Relaxed structures from a DFT study of a Si vacancy near the interface of SiO2 on Si(001) (model 3)

They can include metastable forms and reference structures, such as a clean host or a free molecule. Learned potentials proposed many of the starting structures, and made any amorphous part.

A periodic cell (H12O138Si265, charge -1, net moment 1 μB), relaxed in HSE06:
415
Lattice="10.8886 10.8886 0 -10.8886 10.8886 0 0.5359 0.1607 30.0152" pbc="T T T"
O -8.07 8.202 0.192
O 2.827 8.202 0.19
O -2.565 2.714 0.291
O -2.566 13.614 0.289
Si 1.677 7.11 0.649
Si 1.666 17.998 0.645
Si 1.3 1.294 0.746
Si -6.952 9.323 0.668
Si 3.945 9.323 0.668
Si -6.461 15.025 0.663
Si 4.415 15.013 0.663
Si -3.416 7.405 0.832
Si -1.722 9.142 0.809
Si 1.301 12.193 0.755
Si -3.632 12.471 0.819
Si 7.256 12.456 0.809
Si -3.418 18.28 0.826
Si -1.729 20.008 0.79
Si -1.45 3.782 0.875
Si -1.454 14.682 0.878
Si 2.853 5.434 1.896
Si 2.833 16.317 1.889
Si -2.558 5.526 2.017
Si -5.304 8.228 1.988
Si 0.107 8.22 2.012
Si 5.592 8.225 1.99
Si -8.06 10.927 2.013
Si 2.833 10.928 2.009
Si -2.555 16.424 2.03
Si 0.099 19.106 2.014
Si 8.31 10.856 2.141
Si -5.2 13.683 2.1
Si 5.678 13.662 2.086
Si 0.056 2.622 2.208
Si -2.57 10.891 2.162
Si 0.05 13.523 2.213
Si 1.507 4.096 3.342
Si -6.661 6.779 3.302
Si 4.244 6.787 3.319
Si -3.904 4.161 3.436
Si -1.16 6.797 3.409
Si -9.431 9.578 3.392
Si -4.032 9.59 3.439
Si 1.461 9.585 3.387
Si -6.653 12.29 3.354
Si 4.231 12.283 3.362
Si 1.488 14.996 3.361
Si -1.167 17.7 3.43
Si 6.853 9.58 3.455
Si -3.905 15.085 3.457
Si -1.259 12.23 3.599
Si 9.643 12.165 3.557
Si -5.326 5.476 4.749
Si -8.028 8.171 4.679
Si -2.599 8.179 4.712
Si 2.857 8.172 4.679
Si -8.018 13.643 4.72
Si 2.856 13.64 4.72
Si -2.599 19.076 4.748
Si -2.602 2.723 4.804
Si 0.173 5.432 4.759
Si 0.142 10.874 4.844
Si 5.531 10.938 4.803
Si -5.329 10.964 4.787
Si -5.303 16.398 4.796
Si 0.17 16.35 4.792
Si -2.579 13.732 4.868
Si 0.143 21.741 4.864
Si -1.198 4.067 6.113
Si -3.945 6.826 6.096
Si 1.522 6.817 6.085
Si -6.677 9.538 6.068
Si -1.255 9.512 6.129
Si 4.173 9.537 6.104
Si -9.368 12.274 6.108
Si -3.96 12.323 6.142
Si 1.486 12.298 6.116
Si -6.669 15.005 6.103
Si 4.218 14.987 6.096
Si 1.529 17.721 6.113
Si 6.939 6.882 6.175
Si 6.926 12.246 6.167
Si -1.254 20.396 6.176
Si -1.22 15.122 6.254
Si -2.584 5.433 7.435
Si 0.126 8.148 7.446
Si -5.311 8.193 7.445
Si -7.984 10.923 7.436
Si 0.134 2.697 7.482
Si 2.855 5.462 7.47
Si 5.561 8.241 7.513
Si -2.596 10.921 7.467
Si 2.816 10.905 7.453
Si 0.129 13.65 7.495
Si 5.56 13.626 7.469
Si -5.284 13.698 7.485
Si 2.876 16.353 7.468
Si 0.16 19.065 7.501
Si 8.233 10.818 7.554
Si -2.549 16.583 7.679
Si 1.5 4.069 8.808
Si -1.221 6.778 8.794
Si 4.209 6.826 8.83
Si 1.459 9.53 8.804
Si -9.332 9.555 8.77
Si -3.966 9.56 8.812
Si 9.653 12.201 8.826
Si -6.644 12.298 8.787
Si -1.241 12.277 8.843
Si 4.176 12.268 8.788
Si 1.497 15.007 8.823
Si 6.957 14.961 8.81
Si 4.246 17.708 8.827
Si -3.926 15.064 8.854
Si 6.953 9.413 9.009
Si -1.169 18.039 9.168
Si -2.597 8.15 10.113
Si 5.514 10.902 10.12
Si 0.117 21.668 10.138
Si 0.127 5.409 10.155
Si 5.59 5.501 10.208
Si 2.818 8.184 10.177
Si -5.326 10.943 10.159
Si 0.117 10.885 10.175
Si -8.025 13.596 10.162
Si 2.853 13.626 10.168
Si 8.287 13.574 10.182
Si -2.597 13.656 10.203
Si 5.614 16.326 10.166
Si 0.158 16.367 10.192
Si 2.865 19.067 10.174
Si -1.297 19.95 11.05
Si 7.006 6.971 11.375
Si -1.222 4.053 11.522
Si 4.23 4.088 11.52
Si -3.917 6.802 11.516
Si 1.481 6.763 11.511
Si -1.271 9.498 11.484
Si -6.68 9.582 11.509
Si 4.161 9.59 11.516
Si -9.387 12.182 11.47
Si 1.501 12.248 11.509
Si 6.884 12.199 11.506
Si -4.006 12.305 11.546
Si 4.278 14.934 11.515
Si -1.217 15.019 11.547
Si 1.585 17.618 11.546
Si 8.242 10.567 12.531
Si 0.061 18.925 12.734
Si 0.155 2.64 12.806
Si 0.054 8.082 12.821
Si -5.3 8.207 12.799
Si 5.545 8.173 12.756
Si -2.675 10.846 12.8
Si 0.155 13.607 12.843
Si -2.628 16.409 12.833
Si -2.57 5.426 12.892
Si 2.876 5.42 12.875
Si -8.042 10.906 12.918
Si 2.823 10.917 12.935
Si 2.974 16.288 12.901
Si 5.579 13.596 12.95
Si -5.343 13.67 12.974
Si 9.587 12.007 13.857
Si 1.414 20.29 14.049
Si 1.414 9.429 14.118
Si -1.29 12.205 14.054
Si 1.527 4.006 14.186
Si 4.249 6.865 14.168
Si -4.006 9.519 14.233
Si 6.888 9.468 14.151
Si 1.574 14.919 14.208
Si 4.315 17.749 14.195
Si -1.247 6.774 14.302
Si 6.966 14.998 14.287
Si -3.928 15.073 14.291
Si -1.236 17.659 14.264
Si -6.704 12.287 14.352
Si 4.191 12.273 14.356
Si 10.864 10.694 15.317
Si 8.384 13.422 15.327
Si -0.019 10.747 15.375
Si 0.188 5.355 15.541
Si 2.795 8.147 15.495
Si -2.53 13.569 15.489
Si 0.207 16.265 15.532
Si 2.805 19.034 15.46
Si -5.101 5.716 15.641
Si 5.738 5.751 15.623
Si -2.65 8.174 15.623
Si 8.236 8.158 15.585
Si -5.322 10.891 15.647
Si 5.599 10.855 15.595
Si 3.01 2.95 15.725
Si 3.039 13.836 15.747
O 1 0.851 16.052
O 1.048 11.747 16.113
Si -0.839 3.57 16.628
Si -0.79 14.532 16.73
Si 4.191 4.609 16.83
Si -6.905 9.607 16.84
Si 4.019 9.603 16.834
Si 9.372 9.723 16.837
Si 7.269 12.012 16.824
Si 4.21 15.502 16.846
Si 1.776 17.433 16.836
Si 1.763 6.53 16.852
Si -1.511 9.744 16.875
Si -3.637 12.038 16.885
Si 0.773 1.985 17.183
O 2.29 2.571 17.203
Si -3.989 7.114 17.248
Si 6.894 7.118 17.228
Si 0.805 12.899 17.222
O 2.323 13.483 17.237
O 2.983 5.58 17.394
O -2.561 10.903 17.398
O 8.341 10.891 17.376
O 3.004 16.49 17.378
H 3.13 10.574 17.531
H -7.818 10.536 17.56
H -1.408 3.924 17.941
O 6.772 12.928 18.083
O -5.897 14.878 18.107
H -1.193 14.934 18.09
O 4.995 14.902 18.143
O 1.053 18.077 18.146
O 1.042 7.186 18.158
O -0.924 8.976 18.203
O -4.151 12.883 18.186
O -0.916 19.858 18.166
Si -5.541 8.521 18.357
Si 5.368 8.527 18.364
O 0.265 1.244 18.529
O 0.282 12.15 18.557
Si -4.599 14.286 18.848
Si 6.306 14.278 18.835
O -3.357 4.457 18.923
O -1.339 6.418 18.941
Si -0.289 7.663 18.919
O -3.356 15.335 18.88
O -1.346 17.317 18.926
Si -0.287 18.553 18.896
Si -2.916 6.017 19.129
Si -2.92 16.898 19.104
O -4.938 9.808 19.209
O 5.965 9.807 19.229
O -6.141 7.513 19.518
O 4.76 7.511 19.517
Si 0.012 1.236 20.116
Si 0.023 12.128 20.142
O 5.859 13.913 20.329
O 0.149 8.12 20.408
O -5.065 14.006 20.355
O 0.148 19.011 20.386
O -1.562 12.068 20.523
O 9.319 12.068 20.512
O 0.665 2.585 20.686
O -3.164 6.324 20.722
Si -5.247 10.389 20.692
Si 5.643 10.374 20.715
O -10.206 10.763 20.7
O 0.69 10.762 20.717
O -6.225 11.671 20.741
O 0.672 13.473 20.721
O -3.17 17.179 20.703
O 4.637 11.633 20.775
O -7.639 13.832 21.027
O 3.268 13.838 20.995
Si 4.568 7.643 21.123
Si -6.331 7.664 21.122
Si -6.172 13.218 21.215
Si 4.72 13.192 21.205
O -3.853 10.862 21.329
O 7.03 10.878 21.349
Si 0.033 20.31 21.337
O 1.587 4.943 21.429
Si 0.039 9.423 21.356
O 1.602 15.83 21.44
O 3.047 7.234 21.48
O -5.982 9.2 21.519
O 4.933 9.169 21.54
O 3.041 18.134 21.486
Si 1.777 3.324 21.579
O -1.539 9.693 21.614
O 9.342 9.688 21.592
Si -2.302 11.117 21.615
Si 8.587 11.117 21.612
Si 1.806 14.213 21.585
O -5.361 6.699 21.97
O 5.529 6.661 21.963
Si -3.873 6.114 22.168
Si -3.865 16.98 22.157
Si 2.328 6.063 22.329
Si 2.335 16.957 22.337
O -3.928 4.554 22.619
O -3.906 15.429 22.637
O -5.661 13.388 22.744
O 5.218 13.395 22.733
O 0.77 20.042 22.74
O 0.778 9.157 22.758
O 1.521 2.801 23.082
O 3.464 5.248 23.139
O -2.168 11.798 23.065
O 8.747 11.784 23.066
O 1.588 13.68 23.091
O 3.478 16.149 23.143
O -3.149 17.825 23.345
O 1.336 6.702 23.425
O -3.164 6.938 23.372
O 1.342 17.595 23.432
Si -4.687 14.368 23.588
Si 6.199 14.371 23.574
H 1.954 3.226 23.826
H 2.014 14.117 23.832
Si 0.661 8.073 23.943
Si 0.663 18.969 23.936
O -0.871 7.762 24.261
O -0.866 18.652 24.263
O -3.679 13.437 24.436
O 7.22 13.439 24.404
Si -2.795 12.086 24.513
Si 8.098 12.086 24.503
Si 3.923 5.107 24.668
Si -2.301 7.22 24.712
O -5.565 15.207 24.658
O 5.329 15.2 24.66
Si 3.934 15.999 24.672
Si -2.301 18.108 24.694
O -3.698 10.809 24.974
O 7.184 10.815 24.962
O 1.367 19.552 25.248
O 2.742 4.219 25.344
O 4.083 6.558 25.342
O 1.361 8.639 25.265
O 2.748 15.118 25.348
O 4.102 17.448 25.346
O -2.135 5.83 25.541
O -1.553 12.347 25.512
O 9.327 12.351 25.518
O -2.142 16.718 25.526
O 7.938 8.365 25.648
O -2.942 8.364 25.674
O -5.449 8.836 25.782
O 5.432 8.833 25.762
Si 6.88 9.557 25.947
H -8.04 10.603 25.898
H 2.829 10.598 25.892
Si -4.001 9.558 25.966
O 0.769 2.692 26.197
O 0.773 13.585 26.19
Si 4.542 7.652 26.444
Si -8.749 9.438 26.437
Si 2.133 9.431 26.443
Si -6.343 7.652 26.454
Si 2.045 3.571 26.649
Si -0.725 13.13 26.649
Si 2.047 14.463 26.648
Si -0.73 2.24 26.656
O -1.524 3.618 27
Si -1.901 5.2 27.015
O -7.667 8.372 27.048
O -1.524 14.507 26.988
Si -1.901 16.089 26.999
O 3.227 8.376 27.052
O -7.745 13.52 27.363
O 3.144 13.517 27.356
O -5.562 15.037 27.445
O 5.328 15.036 27.446
O -3.951 10.183 27.468
O 6.929 10.175 27.451
O 1.078 20.837 27.549
O 1.637 4.775 27.633
O -5.501 6.828 27.576
O 5.393 6.828 27.56
O 1.072 9.941 27.557
O 1.638 15.659 27.639
O -0.685 6.028 27.724
O -0.682 16.917 27.703
O -3.272 5.391 27.841
O -5.503 12.337 27.791
O 5.386 12.333 27.782
O -3.269 16.277 27.83
O -0.545 12.069 27.866
O 10.34 12.065 27.87
Si -6.298 13.717 28.049
Si 4.591 13.713 28.043
Si -4.849 16.338 28.122
Si 6.037 16.336 28.131
Si -4.726 11.12 28.541
Si 6.165 11.115 28.529
Si 0.588 5.526 28.601
Si 0.146 10.78 28.586
Si 11.032 10.772 28.583
Si 0.584 16.42 28.594
O -0.948 9.778 29.246
O 9.942 9.757 29.229
O 1.396 6.712 29.341
O -5.782 10.194 29.345
O 5.115 10.192 29.344
O 1.387 17.611 29.33
H -3.156 7.323 29.413
H -3.162 18.185 29.411
O -3.674 11.818 29.539
O 7.227 11.813 29.517
O -6.459 14.031 29.629
O 4.425 14.023 29.622
O 0.014 4.456 29.652
O 0.002 15.362 29.652
O 5.788 16.244 29.735
O -5.094 16.251 29.726
H 2.402 2.413 29.811
O 1.01 11.28 29.849
H 2.395 13.33 29.835
O -9.893 11.264 29.857

A periodic cell (H12O138Si265, charge -2), relaxed in HSE06:
415
Lattice="10.8886 10.8886 0 -10.8886 10.8886 0 0.5359 0.1607 30.0152" pbc="T T T"
O -8.089 8.205 0.19
O 2.806 8.208 0.189
O -2.583 2.718 0.289
O -2.581 13.616 0.29
Si 1.656 7.115 0.65
Si -6.971 9.324 0.674
Si 3.927 9.327 0.672
Si -6.479 15.024 0.67
Si 4.39 15.02 0.673
Si 1.646 18.003 0.654
Si 1.286 1.294 0.754
Si -3.449 7.411 0.835
Si -1.75 9.144 0.804
Si 1.278 12.201 0.763
Si -3.649 12.474 0.82
Si 7.239 12.461 0.816
Si -3.437 18.286 0.831
Si -1.745 20.013 0.796
Si -1.469 3.785 0.877
Si -1.471 14.687 0.882
Si 2.831 5.436 1.893
Si 2.807 16.325 1.906
Si -2.579 5.537 2.011
Si -5.338 8.226 2.006
Si 0.083 8.229 2.009
Si 5.573 8.23 1.996
Si -8.077 10.923 2.021
Si 2.815 10.938 2.009
Si -2.572 16.429 2.034
Si 0.079 19.108 2.023
Si 8.29 10.859 2.146
Si -5.218 13.68 2.103
Si 5.658 13.67 2.089
Si 0.034 2.62 2.211
Si -2.59 10.892 2.163
Si 0.033 13.537 2.225
Si 1.489 4.095 3.341
Si -6.712 6.793 3.336
Si 4.219 6.788 3.315
Si -3.93 4.186 3.428
Si -1.177 6.802 3.407
Si -9.454 9.582 3.403
Si -4.053 9.588 3.44
Si 1.438 9.594 3.384
Si -6.67 12.287 3.357
Si 4.207 12.296 3.366
Si 1.458 15.016 3.385
Si -1.192 17.707 3.442
Si 6.833 9.584 3.463
Si -3.924 15.085 3.456
Si -1.28 12.232 3.6
Si 9.62 12.169 3.566
Si -2.615 8.181 4.716
Si 2.841 8.185 4.671
Si -8.037 13.638 4.721
Si 2.833 13.655 4.729
Si 2.783 19.053 4.734
Si -2.622 2.758 4.783
Si 0.164 5.441 4.758
Si -5.357 5.488 4.759
Si 5.562 5.51 4.788
Si -5.357 10.948 4.79
Si 0.128 10.886 4.849
Si 5.513 10.957 4.801
Si 0.133 16.366 4.826
Si -2.623 19.08 4.765
Si -2.603 13.728 4.87
Si 0.116 21.734 4.874
Si -1.208 4.08 6.108
Si -3.965 6.833 6.101
Si 1.523 6.821 6.082
Si -6.713 9.531 6.078
Si -1.262 9.51 6.13
Si 4.159 9.543 6.097
Si -9.388 12.27 6.109
Si -3.977 12.3 6.132
Si 1.467 12.313 6.128
Si 6.899 12.305 6.139
Si -6.681 14.996 6.097
Si 4.17 15.02 6.113
Si 6.909 6.87 6.174
Si 1.398 17.77 6.214
Si -1.282 20.404 6.2
Si -1.267 15.125 6.267
Si -2.592 5.444 7.435
Si 0.131 8.152 7.444
Si -8.04 10.89 7.449
Si 0.131 2.714 7.478
Si 2.871 5.474 7.469
Si -5.336 8.193 7.453
Si 5.574 8.282 7.499
Si -2.605 10.913 7.468
Si 2.814 10.921 7.45
Si 8.202 10.888 7.5
Si -5.322 13.648 7.47
Si 0.104 13.668 7.504
Si 5.532 13.66 7.464
Si 2.81 16.381 7.486
Si -2.606 16.563 7.698
Si -0.061 19.033 7.681
Si 1.51 4.08 8.801
Si -1.218 6.783 8.791
Si 4.25 6.833 8.82
Si 1.476 9.528 8.8
Si -3.977 9.554 8.812
Si 9.645 12.223 8.813
Si -6.679 12.263 8.783
Si -1.243 12.266 8.844
Si 4.17 12.292 8.792
Si -3.955 14.996 8.819
Si 6.945 14.977 8.809
Si 4.212 17.715 8.835
Si 1.479 20.421 8.785
Si 7.046 9.428 8.943
Si 1.417 15.062 8.859
Si -1.613 18.108 9.474
Si -2.599 8.15 10.112
Si 5.562 10.903 10.057
Si 0.14 5.419 10.151
Si 2.853 8.181 10.164
Si -5.34 10.932 10.161
Si 0.129 10.877 10.17
Si -8.012 13.607 10.159
Si -2.6 13.636 10.205
Si 8.29 13.596 10.175
Si 2.824 13.658 10.158
Si -5.279 16.342 10.189
Si 5.597 16.339 10.164
Si 0.02 16.436 10.209
Si 2.825 19.069 10.182
Si 0.137 21.742 10.163
Si -1.234 20.079 11.134
Si -3.652 17.675 11.239
Si -1.213 4.069 11.517
Si -3.923 6.806 11.514
Si 1.509 6.767 11.499
Si -1.26 9.492 11.478
Si -6.699 9.576 11.51
Si 4.254 9.563 11.47
Si -9.364 12.224 11.485
Si 1.542 12.217 11.502
Si 6.891 12.208 11.486
Si -4.006 12.287 11.545
Si 4.266 14.943 11.514
Si -6.639 14.966 11.515
Si 1.537 17.617 11.546
Si -1.184 14.951 11.572
Si 5.736 8.129 12.605
Si 8.278 10.631 12.557
Si 0.175 2.677 12.816
Si 0.078 8.083 12.81
Si -5.308 8.207 12.799
Si -2.668 10.832 12.798
Si 0.084 18.963 12.772
Si -2.564 5.436 12.887
Si 2.916 5.428 12.862
Si -8.038 10.912 12.927
Si 2.892 10.881 12.902
Si 0.194 13.552 12.853
Si 5.588 13.603 12.933
Si -2.585 16.312 12.874
Si 2.956 16.295 12.891
Si -5.33 13.657 12.98
Si 9.614 12.053 13.887
Si 4.369 6.875 14.068
Si 1.46 9.421 14.097
Si 6.935 9.454 14.117
Si -1.269 12.17 14.059
Si 1.443 20.295 14.088
Si 1.559 4.033 14.187
Si -4.003 9.513 14.231
Si 1.589 14.902 14.209
Si 4.309 17.746 14.193
Si -1.229 6.781 14.291
Si 4.218 12.263 14.34
Si -3.907 15.029 14.323
Si 6.977 15.001 14.281
Si -1.214 17.645 14.26
Si -6.693 12.283 14.358
Si 10.888 10.712 15.329
Si 2.879 8.125 15.424
Si 0.014 10.718 15.374
Si 8.402 13.45 15.352
Si 0.211 5.373 15.535
Si -2.497 13.54 15.502
Si 0.229 16.259 15.535
Si 2.83 19.037 15.488
Si -5.095 5.716 15.632
Si 5.767 5.748 15.606
Si 8.265 8.15 15.578
Si -2.637 8.171 15.616
Si 5.634 10.838 15.562
Si 3.029 2.955 15.727
Si -5.302 10.893 15.653
Si 3.063 13.821 15.741
O 1.024 0.859 16.08
O 1.063 11.736 16.115
Si -0.812 3.597 16.64
Si -0.764 14.526 16.736
Si 4.213 4.62 16.814
Si 1.803 6.543 16.818
Si 4.051 9.592 16.796
Si 9.394 9.721 16.831
Si 7.289 12.005 16.817
Si 4.228 15.492 16.841
Si 1.797 17.423 16.844
Si -6.873 9.608 16.856
Si -1.492 9.732 16.871
Si -3.61 12.027 16.894
Si 0.793 2.006 17.194
O 2.31 2.591 17.212
Si -3.968 7.103 17.243
Si 6.915 7.115 17.22
Si 0.828 12.891 17.221
O 2.351 13.463 17.235
O 3.005 5.585 17.389
O -2.537 10.889 17.408
O 8.358 10.884 17.376
O 3.021 16.473 17.386
H 3.142 10.552 17.48
H -7.783 10.532 17.588
H -1.344 3.96 17.966
O 1.074 7.218 18.115
O 6.776 12.906 18.086
O -5.865 14.887 18.087
H -1.172 14.918 18.098
O 5.02 14.897 18.138
O -0.917 8.966 18.207
O -4.129 12.877 18.195
O 1.071 18.063 18.158
O -0.893 19.855 18.165
Si 5.38 8.522 18.348
Si -5.507 8.517 18.361
O 0.281 1.272 18.544
O 0.304 12.142 18.56
Si -4.581 14.286 18.842
Si 6.329 14.268 18.827
O -3.329 4.442 18.914
O -1.305 6.407 18.94
Si -0.259 7.657 18.901
O -3.336 15.332 18.893
O -1.331 17.315 18.934
Si -0.27 18.549 18.896
Si -2.885 6.004 19.119
Si -2.906 16.898 19.102
O -4.898 9.797 19.224
O 5.97 9.803 19.221
O -6.122 7.513 19.519
O 4.759 7.514 19.504
Si 0.012 1.243 20.126
Si 0.041 12.122 20.141
O 5.88 13.916 20.327
O -5.07 14.009 20.345
O 0.184 8.109 20.394
O 0.159 19.014 20.389
O -1.543 12.064 20.53
O 9.317 12.066 20.512
O 0.652 2.588 20.72
O -3.143 6.305 20.716
Si -5.227 10.386 20.697
Si 5.644 10.373 20.702
O -10.206 10.768 20.706
O 0.705 10.754 20.719
O -6.21 11.665 20.737
O 0.69 13.466 20.724
O -3.16 17.187 20.703
O 4.646 11.64 20.762
O -7.644 13.817 21.02
O 3.285 13.848 20.987
Si 4.567 7.645 21.108
Si -6.315 7.663 21.121
Si -6.17 13.214 21.204
Si 4.736 13.197 21.195
Si 0.052 9.409 21.343
O -3.84 10.87 21.346
O 7.029 10.868 21.347
Si 0.036 20.312 21.338
O 1.594 4.939 21.447
O 1.611 15.831 21.437
O 3.05 7.229 21.476
O -5.965 9.197 21.525
O 4.922 9.174 21.527
O 3.056 18.135 21.487
Si 1.783 3.32 21.594
O -1.53 9.675 21.588
O 9.345 9.687 21.593
Si -2.283 11.105 21.615
Si 8.586 11.113 21.61
Si 1.823 14.214 21.581
O -5.344 6.693 21.965
O 5.532 6.669 21.952
Si -3.857 6.108 22.16
Si -3.864 16.987 22.151
Si 2.34 6.062 22.338
Si 2.342 16.96 22.333
O -3.916 4.552 22.626
O -3.91 15.435 22.63
O -5.664 13.392 22.734
O 5.229 13.395 22.727
O 0.769 20.046 22.745
O 0.773 9.145 22.756
O 1.548 2.796 23.1
O 3.48 5.248 23.143
O -2.136 11.766 23.073
O 8.739 11.783 23.064
O 1.612 13.68 23.088
O 3.482 16.151 23.144
O -3.157 17.829 23.348
O 1.36 6.706 23.442
O -3.151 6.94 23.363
O 1.344 17.597 23.424
Si -4.684 14.367 23.577
Si 6.202 14.371 23.576
H 1.981 3.228 23.841
H 2.027 14.124 23.83
Si 0.66 18.966 23.935
Si 0.666 8.071 23.95
O -0.861 7.741 24.275
O -0.869 18.644 24.26
O -3.666 13.431 24.405
O 7.22 13.439 24.409
Si -2.789 12.078 24.506
Si 8.095 12.084 24.503
Si 3.932 5.101 24.674
Si -2.302 7.217 24.712
O -5.558 15.196 24.66
O 5.326 15.197 24.659
Si 3.933 15.998 24.674
Si -2.306 18.11 24.696
O -3.706 10.811 24.971
O 7.179 10.814 24.962
O 2.745 4.219 25.348
O 4.092 6.553 25.346
O 1.355 8.661 25.268
O 2.742 15.121 25.347
O 4.099 17.447 25.348
O 1.36 19.542 25.252
O -2.159 5.828 25.546
O -1.559 12.343 25.519
O 9.326 12.346 25.515
O -2.153 16.721 25.529
O 7.938 8.371 25.649
O -2.942 8.371 25.664
O -5.452 8.832 25.775
O 5.43 8.831 25.767
H -8.056 10.601 25.895
H 2.832 10.605 25.912
Si -4.006 9.56 25.963
Si 6.875 9.56 25.951
O 0.761 2.698 26.193
O 0.762 13.592 26.184
Si 4.539 7.65 26.45
Si -8.759 9.434 26.439
Si -6.346 7.653 26.454
Si 2.129 9.437 26.455
Si 2.036 14.468 26.647
Si -0.736 2.239 26.655
Si 2.037 3.576 26.651
Si -0.732 13.133 26.652
O -1.537 3.615 26.996
Si -1.917 5.196 27.018
O -7.669 8.374 27.047
O -1.535 14.508 26.985
Si -1.911 16.09 27.002
O 3.22 8.371 27.051
O -7.758 13.521 27.366
O 3.13 13.52 27.354
O -5.574 15.036 27.447
O -3.965 10.184 27.464
O 6.918 10.184 27.452
O 5.311 15.039 27.45
O 1.623 4.78 27.63
O -5.503 6.83 27.574
O 5.386 6.828 27.567
O 1.073 9.948 27.572
O 1.625 15.665 27.637
O 1.067 20.832 27.55
O -0.699 6.025 27.719
O -0.693 16.918 27.703
O -5.518 12.334 27.79
O 5.368 12.338 27.791
O -3.28 16.274 27.831
O -3.284 5.38 27.851
O -0.545 12.074 27.868
O 10.336 12.063 27.867
Si -6.31 13.716 28.053
Si 4.572 13.718 28.051
Si -4.859 16.335 28.129
Si 6.023 16.336 28.14
Si -4.738 11.119 28.544
Si 6.149 11.119 28.535
Si 0.573 5.528 28.603
Si 0.132 10.781 28.597
Si 11.023 10.77 28.587
Si 0.571 16.421 28.599
O -0.969 9.776 29.238
O 9.93 9.759 29.231
O 1.377 6.718 29.337
O -5.791 10.19 29.349
O 5.098 10.19 29.342
O 1.373 17.612 29.334
H -3.198 7.335 29.415
H -3.181 18.194 29.414
O -3.683 11.822 29.533
O 7.21 11.817 29.521
O -6.472 14.031 29.629
O 4.395 14.035 29.625
O -0.015 15.359 29.649
O -0.003 4.457 29.65
O -5.104 16.246 29.731
O 5.764 16.249 29.739
H 2.39 2.414 29.822
H 2.359 13.324 29.82
O -9.898 11.265 29.854
O 0.973 11.279 29.874
